Relaxed structures from a DFT study of a free-standing (001) film of 3 cation layers cut from polar orthorhombic (Pca21) Hf0.5Zr0.5O2; polar axis c, Hf and Zr in alternate planes, 1×2 cell, with 1 × (O²⁻ added on the positive face and O²⁻ taken off on the negative face) per 53 Å² cell, faces named by its polarization as cut

They can include metastable forms, forms that only their symmetry keeps from distorting, and reference structures, such as a clean host or a free molecule. Many lattices were held, and may come from another functional. Learned potentials proposed many of the starting structures, and made any amorphous part.

A film (6 Hf, 24 O and 6 Zr atoms), relaxed in r2SCAN+rVV10:
36
Lattice="5.0381 0 0 -0.0032 10.4978 0 0 0 21.9" pbc="T T F"
O 3.118 3.621 7.023
O 3.326 6.532 7.228
O 0.117 0.979 7.503
Hf 2.261 5.004 8.076
Zr 4.183 2.519 8.251
O 0.545 8.724 8.278
O 0.674 3.854 8.599
Zr 3.854 7.811 8.584
Hf 1.045 0.078 8.98
O 2.605 1.388 9.304
O 2.385 6.519 9.614
O 2.754 9.289 9.625
O 3.125 4.059 9.671
O 5.028 1.615 10.059
O 4.777 6.996 10.227
Zr 1.505 3.027 10.652
Zr 1.452 7.957 10.796
O 0.299 9.715 10.802
Hf 3.603 0.359 11.116
Hf 3.716 5.489 11.237
O 0.338 4.411 11.329
O 2.075 1.476 11.894
O 2.224 6.686 12.143
O 2.631 4.017 12.284
O 2.553 9.292 12.303
O 4.506 1.076 12.725
O 4.604 6.301 12.962
Hf 1.093 0.03 13.305
Hf 1.283 5.086 13.649
Zr 3.411 7.745 13.676
Zr 3.278 2.654 13.865
O 4.983 3.625 13.949
O 5.014 9.01 13.941
O 2.21 0.949 14.545
O 2.131 6.73 14.68
O 2.355 3.984 14.877

A film (6 Hf, 24 O and 6 Zr atoms), relaxed in r2SCAN+rVV10:
36
Lattice="5.0381 0 0 -0.0032 10.4978 0 0 0 21.7" pbc="T T F"
O 4.389 8.806 7.021
O 2.145 6.333 7.163
O 3.903 1.091 7.412
O 0.116 3.833 7.44
Zr 3.21 7.663 8.091
Hf 0.179 10.222 8.067
Hf 1.098 5.206 8.396
Zr 4.031 2.662 8.578
O 1.774 9.031 8.686
O 4.668 6.494 9.024
O 2.601 4.102 9.218
O 0.349 1.348 9.521
O 4.443 9.299 9.718
O 2.24 6.68 9.907
O 0.066 4.061 10.138
O 2.906 1.662 10.23
Zr 1.019 8.197 10.583
Hf 3.648 5.459 10.774
Zr 1.351 2.726 11.021
Hf 3.928 0.247 11.138
O 2.325 9.467 11.472
O 0.001 6.728 11.596
O 2.724 3.982 11.874
O 0.392 1.244 12.103
O 0.013 9.159 12.456
O 2.806 6.332 12.632
O 2.99 1.059 12.911
O 0.428 3.633 12.907
Zr 4.211 7.509 13.435
Hf 1.565 10.201 13.425
Hf 1.818 4.861 13.622
Zr 4.335 2.246 13.847
O 2.743 8.802 14.179
O 0.432 6.247 14.318
O 3.012 3.632 14.617
O 0.468 0.88 14.679
